Relaxed surfaces of Ba5Ti3O12 (P4/nmm)

Miller indices refer to the conventional cell with roughly a = 5.6 Å, c = 18.5 Å. A slab's termination, or an adsorbate's site, needn't be the most stable one. Unless it was free, the lattice is the bulk crystal's, which may come from another functional.

A (001) slab (10 Ba, 24 O and 6 Ti atoms), relaxed in r2SCAN+rVV10 with the first 17 atoms held:
40
Lattice="5.5994 0 0 0 5.5994 0 0 0 31.8835" pbc="T T F"
O 4.2 4.2 12.072
Ti 4.2 4.2 13.946
O 0 0 14.026
O 2.8 0 14.026
O 0 2.8 14.026
O 2.8 2.8 14.026
Ti 1.4 1.4 14.107
O 1.4 1.4 15.98
Ba 4.2 1.4 16.03
Ba 1.4 4.2 16.03
O 4.2 4.2 16.116
Ti 4.2 4.2 18.035
O 0.003 0.003 18.073
O 2.797 0.003 18.073
O 0.003 2.797 18.073
O 2.797 2.797 18.073
Ti 1.4 1.4 18.167
O 4.2 4.2 8.026
O 1.4 1.4 8.052
Ba 4.2 1.4 8.08
Ba 1.4 4.2 8.08
Ti 4.2 4.2 9.902
Ti 1.4 1.4 9.998
O 2.81 2.81 9.973
O 5.589 2.81 9.973
O 2.81 5.589 9.973
O 5.589 5.589 9.973
O 1.4 1.4 11.96
Ba 4.2 1.4 12.035
Ba 1.4 4.2 12.035
Ba 4.2 1.4 19.956
Ba 1.4 4.2 19.956
O 1.4 1.4 20.054
O 4.2 4.2 20.105
O 4.2 1.4 22.48
O 1.4 4.2 22.48
Ba 4.2 4.2 22.983
Ba 1.4 1.4 23.187
O 4.2 1.4 23.959
O 1.4 4.2 23.959

A (210) slab (50 Ba, 120 O and 30 Ti atoms), relaxed in r2SCAN+rVV10 with the first 74 atoms held:
200
Lattice="12.5206 0 0 0 18.4503 0 0 0 28.3218" pbc="T T F"
O 8.138 0.732 12.282
O 1.878 3.233 12.282
Ba 8.138 3.283 12.282
Ti 1.878 5.084 12.282
Ba 8.138 7.221 12.282
O 1.878 7.271 12.282
Ti 1.878 9.145 12.282
Ba 8.138 11.229 12.282
O 1.878 11.315 12.282
Ti 1.878 13.234 12.282
Ba 8.138 15.168 12.282
O 1.878 15.351 12.282
O 8.138 17.718 12.282
Ba 1.878 18.124 12.282
O 3.753 5.178 12.907
O 10.015 5.178 12.912
O 3.756 9.225 12.908
O 10.017 9.225 12.908
O 3.76 13.272 12.909
O 10.018 13.272 12.905
Ba 5.634 0.327 13.534
O 11.895 0.732 13.534
O 5.634 3.099 13.534
Ba 11.895 3.283 13.534
Ti 5.634 5.216 13.534
O 5.634 7.135 13.534
Ba 11.895 7.221 13.534
Ti 5.634 9.306 13.534
O 5.634 11.179 13.534
Ba 11.895 11.229 13.534
Ti 5.634 13.366 13.534
O 5.634 15.217 13.534
Ba 11.895 15.168 13.534
O 11.895 17.718 13.534
O 1.253 5.178 14.157
O 7.516 5.178 14.161
O 1.252 9.225 14.16
O 7.512 9.225 14.16
O 1.251 13.272 14.164
O 7.509 13.272 14.159
O 3.13 0.732 14.786
O 9.39 3.233 14.786
Ba 3.13 3.283 14.786
Ti 9.39 5.084 14.786
Ba 3.13 7.221 14.786
O 9.39 7.271 14.786
Ti 9.39 9.145 14.786
Ba 3.13 11.229 14.786
O 9.39 11.315 14.786
Ti 9.39 13.234 14.786
Ba 3.13 15.168 14.786
O 9.39 15.351 14.786
O 3.13 17.718 14.786
Ba 9.39 18.124 14.786
O 5.007 5.178 15.416
O 11.265 5.178 15.411
O 5.008 9.225 15.412
O 11.269 9.225 15.412
O 5.009 13.272 15.409
O 11.272 13.272 15.414
Ba 0.626 0.327 16.038
O 6.886 0.732 16.038
O 0.626 3.099 16.038
Ba 6.886 3.283 16.038
Ti 0.626 5.216 16.038
O 0.626 7.135 16.038
Ba 6.886 7.221 16.038
Ti 0.626 9.306 16.038
O 0.626 11.179 16.038
Ba 6.886 11.229 16.038
Ti 0.626 13.366 16.038
O 0.626 15.217 16.038
Ba 6.886 15.168 16.038
O 6.886 17.718 16.038
O 1.883 5.237 7.78
O 2.371 8.363 7.777
O 7.738 5.09 7.982
O 7.775 9.199 7.981
O 2.511 14.535 7.959
O 2.826 11.352 8.239
Ba 9.32 7.14 8.456
Ba 9.336 3.262 8.566
Ti 3.261 9.524 8.625
Ba 9.395 11.104 8.593
Ti 3.207 4.646 8.687
Ti 3.269 13.128 8.653
Ba 2.94 0.389 8.789
O 3.046 2.798 8.798
Ba 9.383 15.293 8.752
O 9.337 0.768 8.973
O 5.009 5.16 9.027
O 9.204 17.763 8.984
O 5.027 9.211 9.075
O 5.02 13.339 9.107
O 11.211 5.162 9.157
O 11.242 9.259 9.176
O 11.246 13.336 9.162
Ti 6.853 5.059 9.506
Ba 0.7 7.141 9.469
Ti 6.912 9.072 9.502
O 6.959 11.395 9.635
O 7.013 15.123 9.645
O 6.968 7.214 9.745
Ba 0.621 15.109 9.746
O 6.986 3.122 9.813
Ba 0.511 3.339 9.768
Ba 0.51 11.171 9.789
Ba 7.022 0.266 9.929
Ti 6.822 13.235 9.895
O 0.805 17.704 9.894
O 0.754 0.718 10.076
O 2.514 9.318 10.336
O 8.762 13.256 10.271
O 2.567 5.158 10.379
O 8.79 5.184 10.43
O 8.797 9.263 10.426
O 2.524 13.266 10.353
Ti 10.598 5.128 10.931
Ti 10.633 9.094 10.933
Ti 10.659 13.233 10.949
O 4.386 17.713 10.882
O 10.663 3.187 10.993
Ba 4.499 7.185 11.001
O 10.665 7.232 10.977
O 10.65 11.335 10.994
Ba 4.416 15.195 11.033
O 10.621 15.355 10.976
Ba 10.745 18.417 11.03
O 4.353 0.716 11.059
Ba 4.48 11.15 11.1
Ba 4.508 3.269 11.154
O 0.064 5.2 11.615
O 0.057 9.271 11.636
O 0.051 13.295 11.608
O 6.24 13.264 11.634
O 6.22 5.158 11.688
O 6.223 9.236 11.693
O 8.789 13.286 16.608
O 2.47 5.175 16.703
O 8.786 5.213 16.717
O 2.48 13.21 16.703
O 2.428 9.188 16.765
O 8.786 9.195 16.755
Ba 10.596 3.18 17.143
O 10.595 0.7 17.2
Ba 10.653 11.42 17.247
O 10.647 17.696 17.235
O 4.414 3.212 17.341
Ba 10.654 7.122 17.29
Ba 10.546 15.196 17.258
O 4.384 15.262 17.338
Ba 4.285 18.339 17.305
Ti 4.412 5.156 17.351
O 4.458 7.238 17.357
Ti 4.146 9.183 17.389
O 4.497 11.079 17.377
Ti 4.437 13.349 17.387
O 6.249 13.232 17.849
O 12.449 5.102 17.928
O 6.308 5.217 17.891
O 12.417 9.183 17.92
O 12.51 13.297 17.893
O 1.756 17.709 18.219
O 1.815 0.723 18.365
Ba 7.985 18.435 18.387
O 8.023 2.968 18.534
Ba 1.942 3.307 18.536
Ti 8.434 9.511 18.54
O 7.985 15.342 18.504
O 8.148 11.272 18.618
Ba 1.946 15.12 18.634
Ti 8.16 4.767 18.755
O 6.821 8.809 18.791
Ti 8.193 13.476 18.817
Ba 1.731 7.16 18.927
Ba 1.901 11.368 18.852
O 9.977 5.121 19.237
O 3.816 5.154 19.165
O 3.863 9.164 19.193
O 3.889 13.232 19.162
O 9.99 13.405 19.217
O 5.716 0.715 19.337
O 9.94 8.879 19.408
O 5.726 17.703 19.372
Ba 12.078 18.313 19.448
O 11.955 2.742 19.51
O 11.955 15.469 19.535
Ti 11.762 4.558 19.631
Ba 5.598 3.19 19.736
Ti 11.747 9.549 19.655
Ba 5.688 11.299 19.73
O 11.819 11.333 19.722
Ti 11.934 13.59 19.676
Ba 5.707 15.207 19.787
Ba 5.484 7.006 19.885
O 7.286 5.078 20.271
O 7.259 13.339 20.329
O 0.984 13.385 20.419
O 0.511 5.274 20.54
O 0.477 8.776 20.547

A (100) slab (20 Ba, 48 O and 12 Ti atoms), relaxed in r2SCAN+rVV10:
80
Lattice="5.5994 0 0 0 18.4503 0 0 0 27.0039" pbc="T T F"
O 5.536 9.124 8.087
O 3.008 13.212 8.079
O 2.878 5.071 8.177
Ba 4.211 11.149 9.129
Ba 4.19 7.168 9.196
O 1.415 11.153 9.214
Ti 1.685 13.187 9.242
O 1.244 14.999 9.209
Ba 4.233 15.197 9.208
O 1.403 7.138 9.305
Ti 1.152 9.172 9.339
Ba 4.226 3.254 9.385
Ti 1.633 5.153 9.419
Ba 1.422 0.439 9.492
O 1.316 3.14 9.457
O 4.005 17.747 9.581
O 4.165 0.751 9.692
O 2.931 9.183 10.532
O 5.453 13.138 10.533
O 5.461 5.216 10.621
O 0.068 9.199 10.791
O 2.726 13.222 10.759
O 2.722 5.176 10.864
O 4.18 11.223 12.045
Ti 4.305 13.197 11.979
Ba 1.418 15.132 11.99
O 4.21 15.258 11.983
O 1.373 17.725 12.047
O 1.403 0.742 12.116
O 4.201 3.257 12.142
O 4.183 7.253 12.091
Ti 4.073 9.168 12.061
Ba 1.392 11.197 12.077
Ba 4.194 18.174 12.148
Ba 1.425 3.306 12.241
Ti 4.295 5.138 12.156
Ba 1.378 7.216 12.154
O 2.767 9.225 13.414
O 0.027 13.237 13.372
O 0.014 5.218 13.479
O 2.814 13.233 13.525
O 2.827 5.213 13.632
O 5.567 9.225 13.59
Ti 1.495 13.312 14.848
Ba 4.225 15.145 14.762
Ba 1.394 0.276 14.856
Ba 4.192 7.254 14.927
Ti 1.273 9.283 14.943
O 1.383 11.198 14.913
Ba 4.178 11.234 14.85
O 1.402 15.193 14.862
O 4.203 17.709 14.888
O 4.172 0.725 14.957
O 1.41 3.192 15.021
Ba 4.218 3.318 15.014
Ti 1.505 5.253 15.025
O 1.38 7.228 14.959
O 5.522 13.274 16.14
O 5.525 5.228 16.244
O 2.868 9.251 16.213
O 2.662 13.234 16.383
O 2.653 5.312 16.471
O 0.131 9.267 16.472
O 1.365 17.7 17.312
O 1.205 0.703 17.423
O 4.116 15.31 17.547
Ba 4.222 18.011 17.512
Ti 4.433 13.298 17.585
Ba 1.426 15.197 17.619
Ti 3.951 9.279 17.665
O 4.202 11.312 17.699
Ba 1.433 3.253 17.796
O 4.043 3.452 17.795
Ti 4.485 5.263 17.762
O 4.214 7.297 17.79
Ba 1.391 11.282 17.808
Ba 1.411 7.301 17.875
O 0.078 13.379 18.826
O 0.209 5.238 18.925
O 2.736 9.326 18.917

A (211) slab (50 Ba, 120 O and 30 Ti atoms), relaxed in r2SCAN+rVV10 with the first 78 atoms held:
200
Lattice="12.5206 0 0 -5.0083 18.6194 0 0 0 29.2931" pbc="T T F"
Ti -3.13 14.377 12.246
Ba -0.626 4.347 12.344
O 5.634 4.165 12.369
Ba 3.13 12.39 12.516
O -3.13 12.475 12.504
Ba 5.634 1.418 12.742
O 11.895 1.82 12.687
O 1.253 6.31 12.706
O 7.516 6.31 12.711
Ti 9.39 10.324 12.796
O 11.895 0.369 12.884
O -1.249 14.498 12.863
O 5.009 14.498 12.858
O 9.39 8.468 13.048
Ba 3.13 8.419 13.055
O 0.626 16.51 13.22
Ba 6.886 16.461 13.227
Ti 9.39 6.301 13.342
O -1.252 10.488 13.406
O 5.008 10.488 13.406
Ti 0.626 14.676 13.469
Ba 3.13 4.516 13.585
O 9.39 4.467 13.591
O 0.626 12.509 13.763
Ba 6.886 12.558 13.757
O 3.13 1.988 13.928
O -1.255 6.478 13.949
O 5.007 6.479 13.953
Ti 0.626 10.652 14.015
O 3.13 0.537 14.125
Ba 9.39 0.939 14.07
O -3.757 14.667 14.106
O 2.501 14.667 14.101
O 0.626 8.502 14.307
Ba 6.886 8.587 14.296
O 4.382 16.811 14.443
Ba -1.878 16.63 14.468
Ti 0.626 6.6 14.565
O 2.504 10.657 14.647
O 8.764 10.657 14.647
Ti 4.382 14.713 14.728
Ba 6.886 4.684 14.825
O 0.626 4.502 14.85
Ba -1.878 12.726 14.997
O 4.382 12.812 14.986
Ba 0.626 1.755 15.223
O 6.886 2.157 15.168
O 2.508 6.647 15.192
O 8.766 6.646 15.187
Ti 4.382 10.661 15.278
O 0.001 14.835 15.34
O 6.264 14.835 15.344
O 6.886 0.706 15.365
Ba -1.878 8.756 15.536
O 4.382 8.805 15.53
O -4.382 16.847 15.702
Ba 1.878 16.798 15.708
Ti 4.382 6.637 15.824
O 0 10.825 15.887
O 6.26 10.825 15.887
Ti 8.138 15.013 15.951
O 4.382 4.804 16.073
Ba 10.643 4.852 16.066
O 8.138 12.845 16.245
Ba 1.878 12.895 16.238
O 10.643 2.325 16.409
O -0.001 6.816 16.435
O 6.257 6.815 16.43
Ti 8.138 10.989 16.497
O 10.643 0.874 16.606
Ba 4.382 1.276 16.552
O -2.508 15.003 16.583
O 3.755 15.004 16.587
O 8.138 8.839 16.789
Ba 1.878 8.924 16.777
Ba 5.634 16.966 16.949
O -0.626 17.148 16.924
Ti 8.138 6.937 17.047
O -3.529 13.876 7.91
O 9.783 9.063 8.403
Ba 4.377 15.98 8.392
O -1.811 15.821 8.474
O 2.745 9.905 8.623
Ti -1.908 14.029 8.626
Ba 4.533 11.736 8.718
O -1.933 11.937 8.719
O 4.083 18.375 8.674
O 9.315 5.965 8.843
O 0.112 13.815 9.002
O 2.733 5.77 9.068
O 6.091 14.005 9.134
Ti -1.704 10.199 9.163
Ba 6.846 0.217 9.29
Ba 4.356 7.801 9.289
Ba 8.165 16.103 9.382
O 3.202 13.729 9.541
O 1.864 16.259 9.537
O 0.084 9.93 9.683
O 6.217 10.002 9.689
Ti 10.681 5.459 9.758
Ti 1.596 14.472 9.769
O -4.621 18.548 9.835
Ba 4.277 4.007 9.852
Ba 8.119 12.082 9.866
O 10.522 3.698 10.101
O -0.025 5.999 10.097
Ba 10.67 0.947 10.175
O 6.193 5.924 10.249
Ti 1.899 9.726 10.19
O 4.529 1.572 10.347
Ba 8.204 7.986 10.253
O -2.436 14.096 10.427
Ti 1.811 5.869 10.59
O 1.989 7.99 10.574
O 4.45 0.175 10.74
O 5.39 16.052 10.702
Ba -0.81 16.316 10.812
O -2.477 10.174 10.895
O 3.725 10.227 10.947
Ti 5.801 14.197 10.928
Ba 8.064 4.207 11.043
O 1.958 4.074 11.119
O 5.547 12.294 11.199
Ba -0.625 12.248 11.32
O 10.042 6.162 11.435
Ba 1.863 0.965 11.467
O 8.029 1.683 11.459
O 3.805 6.135 11.496
Ti 5.68 10.133 11.467
O 7.533 14.308 11.524
O 1.266 14.299 11.584
O 5.632 8.276 11.741
O 7.982 0.264 11.813
Ba -0.566 8.184 11.818
O -3.161 16.302 11.947
Ti 5.603 6.125 12.009
O 1.257 10.366 12.124
O 7.537 10.37 12.125
Ba 3.193 16.375 12.094
O 3.795 10.986 17.073
O -2.56 10.995 17.156
Ba 1.803 5.043 17.286
Ti -0.588 15.15 17.287
O 8.128 5.015 17.372
Ba 5.474 13.06 17.417
O 2.02 2.477 17.509
O -0.628 13.085 17.522
O 3.794 7.015 17.695
O 1.913 1.048 17.826
Ba 8.128 1.783 17.835
O 10 7.005 17.755
O 1.217 15.165 17.806
Ti -0.624 11.065 17.856
O 7.54 15.119 17.875
Ba 5.604 9.148 18.043
O -0.624 9.09 18.073
Ba -3.108 17.12 18.23
O 3.026 17.208 18.151
Ba 5.687 5.046 18.443
Ti -0.719 7.075 18.437
O 1.227 11.128 18.354
O 7.499 11.236 18.433
O 5.545 2.535 18.533
O -0.566 5.145 18.614
Ti 3.124 15.395 18.649
Ba -2.988 13.22 18.72
O 3.061 13.193 18.742
O 7.399 7.25 18.92
O 5.427 1.15 18.973
Ba 11.928 2.179 18.995
O -1.241 15.41 19.031
O 1.301 7.229 19.107
O 5.036 15.399 19.084
O 3.031 9.202 19.338
Ti 3.104 11.348 19.262
O 9.636 2.766 19.448
Ti 3.262 7.258 19.423
Ba 0.711 17.306 19.433
Ba 9.292 9.218 19.595
O -1.211 11.318 19.6
Ti 6.778 15.251 19.584
O 4.989 11.317 19.691
Ba 9.353 5.213 19.866
O 3.066 5.391 19.868
Ba 0.703 13.445 19.991
Ba 3.244 2.707 20.052
Ti 6.756 11.705 20.092
O 7.562 16.726 20.053
O -1.191 7.32 20.181
O 7.221 13.551 20.242
O 2.288 15.522 20.205
O 4.913 7.474 20.297
Ba 0.605 9.494 20.462
O 0.987 3.082 20.638
Ti 6.762 7.005 20.685
O 6.854 5.245 20.76
O 2.238 11.492 20.779
Ba 0.659 5.423 20.958
O 7.612 10.651 21.101
O 8.161 7.648 21.5

A (211) slab (50 Ba, 120 O and 30 Ti atoms), relaxed in r2SCAN+rVV10 with the first 78 atoms held:
200
Lattice="12.5206 0 0 -5.0083 18.6194 0 0 0 29.2931" pbc="T T F"
Ti -3.13 14.377 12.246
Ba -0.626 4.347 12.344
O 5.634 4.165 12.369
Ba 3.13 12.39 12.516
O -3.13 12.475 12.504
Ba 5.634 1.418 12.742
O 11.895 1.82 12.687
O 1.253 6.31 12.706
O 7.516 6.31 12.711
Ti 9.39 10.324 12.796
O 11.895 0.369 12.884
O -1.249 14.498 12.863
O 5.009 14.498 12.858
O 9.39 8.468 13.048
Ba 3.13 8.419 13.055
O 0.626 16.51 13.22
Ba 6.886 16.461 13.227
Ti 9.39 6.301 13.342
O -1.252 10.488 13.406
O 5.008 10.488 13.406
Ti 0.626 14.676 13.469
Ba 3.13 4.516 13.585
O 9.39 4.467 13.591
O 0.626 12.509 13.763
Ba 6.886 12.558 13.757
O 3.13 1.988 13.928
O -1.255 6.478 13.949
O 5.007 6.479 13.953
Ti 0.626 10.652 14.015
O 3.13 0.537 14.125
Ba 9.39 0.939 14.07
O -3.757 14.667 14.106
O 2.501 14.667 14.101
O 0.626 8.502 14.307
Ba 6.886 8.587 14.296
O 4.382 16.811 14.443
Ba -1.878 16.63 14.468
Ti 0.626 6.6 14.565
O 2.504 10.657 14.647
O 8.764 10.657 14.647
Ti 4.382 14.713 14.728
Ba 6.886 4.684 14.825
O 0.626 4.502 14.85
Ba -1.878 12.726 14.997
O 4.382 12.812 14.986
Ba 0.626 1.755 15.223
O 6.886 2.157 15.168
O 2.508 6.647 15.192
O 8.766 6.646 15.187
Ti 4.382 10.661 15.278
O 0.001 14.835 15.34
O 6.264 14.835 15.344
O 6.886 0.706 15.365
Ba -1.878 8.756 15.536
O 4.382 8.805 15.53
O -4.382 16.847 15.702
Ba 1.878 16.798 15.708
Ti 4.382 6.637 15.824
O 0 10.825 15.887
O 6.26 10.825 15.887
Ti 8.138 15.013 15.951
O 4.382 4.804 16.073
Ba 10.643 4.852 16.066
O 8.138 12.845 16.245
Ba 1.878 12.895 16.238
O 10.643 2.325 16.409
O -0.001 6.816 16.435
O 6.257 6.815 16.43
Ti 8.138 10.989 16.497
O 10.643 0.874 16.606
Ba 4.382 1.276 16.552
O -2.508 15.003 16.583
O 3.755 15.004 16.587
O 8.138 8.839 16.789
Ba 1.878 8.924 16.777
Ba 5.634 16.966 16.949
O -0.626 17.148 16.924
Ti 8.138 6.937 17.047
O -0.836 5.685 7.837
O -3.116 13.737 7.84
Ba 0.871 7.717 8.088
O -2.679 10.575 8.161
O 2.675 9.707 8.506
Ti -1.696 14.363 8.612
O -1.82 16.123 8.555
Ba 0.627 3.76 8.731
Ba 4.422 11.951 8.829
O 2.488 5.758 8.964
O 0.188 13.9 8.969
O -2.08 7.78 9.173
O 6.262 13.932 9.177
Ti -1.794 9.626 9.255
Ba 8.132 15.949 9.31
Ba 1.623 18.55 9.329
O 0.387 1.344 9.417
Ti 10.929 5.865 9.44
Ba 4.443 7.981 9.42
O 0.04 9.869 9.509
O 6.205 9.992 9.692
Ba 8.252 12.125 9.715
O 1.786 16.128 9.671
O -4.556 18.517 9.655
O 10.544 4.076 9.784
Ba 4.388 4.102 9.935
Ti 1.788 14.27 9.871
O 1.985 12.036 9.961
Ti 1.967 10.194 10.111
O 4.672 1.575 10.249
O 3.682 14.139 10.238
O 6.28 5.899 10.254
O 0.02 5.992 10.293
O -2.342 14.102 10.385
Ba 10.72 0.566 10.5
O 1.916 7.957 10.516
Ba 8.076 8.08 10.605
O 4.516 0.19 10.706
O 5.672 16.282 10.749
Ti 1.972 6.075 10.803
Ti 5.675 14.398 10.798
O 3.767 10.125 10.925
O -2.5 10.151 10.889
Ba -0.761 16.282 10.917
O 1.93 4.007 11.041
O 8.06 1.578 11.117
Ba 8.214 4.211 11.106
O 5.601 12.195 11.226
Ba -0.573 12.196 11.259
O 3.777 6.112 11.439
O 9.91 6.195 11.449
Ti 5.682 10.367 11.441
Ba 1.93 0.962 11.507
O 8.055 0.187 11.607
O 1.214 14.291 11.603
O 7.536 14.327 11.551
O 5.645 8.134 11.784
Ba -0.539 8.222 11.893
Ti 5.7 6.237 12.047
O -3.142 16.334 11.958
Ba 3.229 16.26 12.019
O 7.548 10.31 12.129
O 1.217 10.312 12.157
O -2.568 11.005 17.16
O 3.769 11.032 17.152
O 8.132 4.948 17.32
Ba 1.821 4.993 17.311
Ti -0.639 15.056 17.259
O 1.889 2.408 17.437
Ba 5.528 13.054 17.377
O -0.586 13.213 17.51
O 1.672 0.963 17.597
O 3.834 7.008 17.712
O 9.918 6.974 17.734
Ba 8.138 1.635 17.841
O 1.265 15.222 17.846
Ti -0.639 10.864 17.936
O 7.572 15.164 17.915
O -0.659 9.079 18.079
Ba 5.674 9.051 18.076
Ba 5.772 4.99 18.208
Ba -3.074 17.128 18.2
O 3.196 17.451 18.25
O 7.438 11.264 18.427
O -0.651 5.003 18.519
O 1.285 11.252 18.494
Ti -0.565 6.947 18.573
Ti 3.035 15.125 18.607
O 5.575 2.528 18.652
Ba -3.013 13.152 18.69
Ba -0.572 2.363 18.796
O 3.019 13.302 18.815
Ti 3.159 11.06 18.891
O 1.362 7.101 18.988
O 7.31 7.109 18.952
O -1.239 15.4 19.048
O 5.47 1.152 19.13
O 5.026 15.333 19.115
O 3.137 9.32 19.193
Ba 0.661 17.269 19.33
Ti 3.209 7.082 19.449
O -1.289 11.439 19.535
Ti 6.764 15.188 19.576
O 9.597 2.712 19.71
Ba 9.41 9.14 19.717
O 4.887 11.425 19.714
O 3.334 5.272 19.767
O 9.823 1.268 19.881
Ba 9.386 5.307 19.852
Ba 0.552 13.327 19.904
O -1.377 7.188 20.095
Ti 6.696 11.68 20.091
O 7.136 16.787 20.206
O 7.212 13.535 20.294
O 2.459 15.671 20.254
O 4.83 7.533 20.384
Ba 4.411 17.493 20.487
Ti 6.609 6.879 20.68
O 6.493 5.038 20.814
Ba 4.623 3.525 20.923
O 7.504 10.581 21.081
O 7.983 7.435 21.538

A (111) slab (30 Ba, 72 O and 18 Ti atoms), relaxed in r2SCAN+rVV10 with the first 44 atoms held:
120
Lattice="7.9188 0 0 3.9594 18.8703 0 0 0 28.1907" pbc="T T F"
Ba 5.939 10.148 12.123
Ba 9.898 10.148 12.123
O 3.959 1.784 12.353
O 7.919 1.915 12.381
O 7.919 12.146 12.548
O 3.959 12.145 12.555
Ti 7.919 3.724 12.769
O 1.976 3.817 12.789
O 5.943 3.817 12.789
Ti 3.959 3.854 12.797
Ba 5.939 13.999 12.95
Ba 9.898 13.999 12.95
O 3.959 5.73 13.2
O 7.919 5.863 13.228
O 5.939 16.493 13.485
O 9.898 16.493 13.485
Ti 7.919 7.695 13.621
O 1.98 7.774 13.638
O 5.939 7.774 13.638
Ti 3.959 7.852 13.655
O 5.939 17.925 13.792
O 9.898 17.925 13.792
O 3.959 9.684 14.048
O 7.919 9.817 14.077
Ba 1.98 1.548 14.327
Ba 5.939 1.548 14.327
O 5.935 11.73 14.487
Ti 7.919 11.693 14.479
O 9.902 11.73 14.487
Ti 3.959 11.823 14.507
O 3.959 3.401 14.728
O 7.919 3.402 14.721
O 3.959 13.632 14.896
O 7.919 13.763 14.924
Ba 1.98 5.399 15.154
Ba 5.939 5.399 15.154
Ba 7.919 16.474 15.505
O 3.959 7.358 15.574
O 7.919 7.358 15.574
Ba 3.959 17.113 15.642
Ba 1.98 9.317 15.994
Ba 5.939 9.317 15.994
O 7.919 0.953 16.224
O 3.959 1.084 16.252
Ba 7.919 0.168 8.271
O 3.959 2.937 8.551
O 7.919 2.696 8.673
O 7.919 13.182 8.833
O 1.933 4.722 8.915
O 5.985 4.722 8.915
Ti 7.919 4.54 9.038
Ti 3.959 4.624 8.983
O 3.959 6.764 9.316
Ba 6.08 14.831 9.314
Ba 9.758 14.831 9.314
O 7.919 6.709 9.355
O 5.604 17.361 9.624
O 10.233 17.361 9.624
Ti 3.959 8.499 9.846
Ti 7.919 8.457 9.848
O 1.989 8.638 9.785
O 5.929 8.638 9.785
O 7.919 10.497 10.085
O 5.704 18.734 10.138
O 10.133 18.734 10.138
O 3.959 10.657 10.156
Ba 2.074 2.376 10.43
Ba 5.845 2.376 10.43
Ti 7.919 12.242 10.361
O 5.939 12.582 10.637
O 9.899 12.582 10.637
Ti 3.959 12.375 10.72
O 3.959 14.387 10.667
O 3.959 4.303 10.838
O 7.919 4.284 10.867
O 7.919 15.203 11.032
Ba 1.987 6.237 11.213
Ba 5.931 6.237 11.213
Ba 7.919 17.676 11.61
O 3.959 8.191 11.69
O 7.919 8.198 11.696
Ba 3.959 17.55 11.791
O 3.959 11.264 16.406
O 7.919 11.299 16.408
O 1.972 2.993 16.693
Ti 3.959 2.988 16.7
O 5.947 2.993 16.693
Ti 7.919 3.005 16.711
Ba 6.083 13.154 16.842
Ba 9.754 13.154 16.842
O 3.959 4.933 17.142
O 7.919 4.884 17.134
O 5.74 15.744 17.143
O 10.098 15.744 17.143
O 1.982 6.893 17.55
O 5.937 6.893 17.55
Ti 3.959 6.963 17.627
Ti 7.919 6.982 17.567
O 5.692 17.098 17.723
O 10.146 17.098 17.723
O 7.919 8.797 17.938
Ba 1.991 0.778 18.064
Ba 5.927 0.778 18.064
O 3.959 8.85 18.098
Ti 3.959 11.093 18.218
O 5.826 10.795 18.483
O 10.011 10.795 18.483
O 3.959 2.538 18.594
O 7.919 2.485 18.571
O 3.959 12.909 18.585
Ti 7.919 11.005 18.675
O 7.919 12.761 18.759
Ba 1.984 4.596 18.959
Ba 5.935 4.596 18.959
Ba 3.959 15.39 18.972
O 3.959 6.463 19.446
O 7.919 6.5 19.438
Ba 1.9 8.482 19.793
Ba 6.019 8.482 19.793
O 7.919 10.192 20.278
